Relaxed structures: Im-3m Li(111) on I4/mcm Ta2Ni(110)

1 cell of Li(111) on 1 of Ta2Ni(110), with [1-10] along [001]; the film is strained by +2.5% and −1.7% in the plane and +0.0% along its normal. The learned potential PET-MAD placed the film on the substrate, for up to three pairs of terminations. DFT then relaxed up to 6 Å on each side of the interface, with the rest of the substrate held and the rest of the film rigid, and the same atoms of each slab alone.

The interface (Li12Ni6Ta12), relaxed in r2SCAN+rVV10:
30
Lattice="4.8313 0 0 2.4157 4.3605 0 0 0 38.4" pbc="T T F"
Ta 2.413 2.184 7.556
Ni 1.205 0.002 8.013
Ni 3.621 0.003 8.012
Ta 4.829 2.182 8.89
Ta 2.414 0.795 10.221
Ta 2.411 3.567 10.223
Ta 4.832 2.181 11.6
Ni 1.208 0 12.37
Ni 3.624 0 12.37
Ta 2.416 2.18 13.164
Ta 4.827 0.8 14.539
Ta 4.832 3.571 14.54
Ta 2.414 2.176 15.951
Ni 3.615 4.352 16.712
Ni 6.045 4.354 16.708
Ta 4.828 2.19 17.644
Ta 2.414 0.845 18.769
Ta 2.407 3.543 18.863
Li 4.835 1.604 20.355
Li 4.873 3.956 21.215
Li 2.441 2.318 21.716
Li 4.869 0.534 22.937
Li 4.87 3.296 23.981
Li 2.455 1.813 24.801
Li 4.863 0.302 25.984
Li 4.868 3.188 26.86
Li 2.454 1.718 27.985
Li 4.868 0.249 29.015
Li 4.87 3.124 29.677
Li 2.455 1.63 30.997

The strained slab of Im-3m Li(111) alone (Li12), relaxed in r2SCAN+rVV10:
12
Lattice="4.8313 0 0 2.4157 4.3605 0 0 0 25.6" pbc="T T F"
Li 4.861 0.447 7.221
Li 4.862 3.316 8.45
Li 2.446 1.833 9.139
Li 4.866 0.354 10.244
Li 4.868 3.218 11.318
Li 2.459 1.729 12.226
Li 4.878 0.248 13.322
Li 4.883 3.134 14.197
Li 2.469 1.664 15.323
Li 4.883 0.195 16.353
Li 4.885 3.07 17.015
Li 2.47 1.576 18.335

The interface (Li12Ni6Ta12), relaxed in r2SCAN+rVV10:
30
Lattice="4.8313 0 0 2.4157 4.3605 0 0 0 38.4" pbc="T T F"
Ta 4.834 2.179 7.45
Ta 2.419 0.768 8.582
Ta 2.418 3.586 8.583
Ta 4.83 2.18 9.996
Ni 1.211 0 10.742
Ni 6.041 4.358 10.741
Ta 2.416 2.181 11.576
Ta 4.831 0.794 12.926
Ta 4.831 3.567 12.926
Ta 2.416 2.18 14.313
Ni 1.208 0.002 15.098
Ni 3.623 0.002 15.102
Ta 4.831 2.182 15.889
Ta 2.409 0.798 17.268
Ta 2.42 3.58 17.263
Ta 4.826 2.198 18.609
Ni 1.216 0.029 19.429
Ni 3.62 0.029 19.421
Li 2.415 2.253 20.169
Li 4.833 1.09 21.396
Li 4.837 3.924 21.684
Li 2.428 2.648 23.035
Li 4.848 1.208 24.158
Li 4.842 4.094 24.878
Li 2.421 2.626 26.118
Li 4.842 1.15 26.993
Li 4.843 4.042 28.118
Li 2.426 2.572 29.148
Li 4.844 1.087 29.81
Li 4.845 3.954 31.13

The interface (Li12Ni6Ta12), relaxed in r2SCAN+rVV10:
30
Lattice="4.8313 0 0 2.4157 4.3605 0 0 0 38.4" pbc="T T F"
Ta 2.418 0.849 7.628
Ta 2.416 3.518 7.628
Ta 4.832 2.183 8.643
Ni 1.209 0.001 9.671
Ni 6.04 4.36 9.671
Ta 2.414 2.181 10.39
Ta 4.832 0.805 11.822
Ta 4.83 3.561 11.824
Ta 2.416 2.18 13.171
Ni 1.208 0 13.965
Ni 3.623 0 13.965
Ta 4.832 2.182 14.754
Ta 2.413 0.801 16.152
Ta 2.42 3.564 16.154
Ta 4.832 2.186 17.491
Ni 1.215 0.019 18.386
Ni 3.624 0.021 18.385
Ta 2.417 2.227 18.907
Li 4.835 1.077 20.341
Li 4.851 3.883 20.604
Li 2.471 2.745 21.945
Li 4.927 1.406 23.079
Li 4.93 4.318 23.701
Li 2.52 2.89 24.904
Li 4.939 1.416 25.944
Li 4.944 4.301 26.82
Li 2.53 2.832 27.945
Li 4.944 1.362 28.975
Li 4.946 4.237 29.637
Li 2.532 2.744 30.957
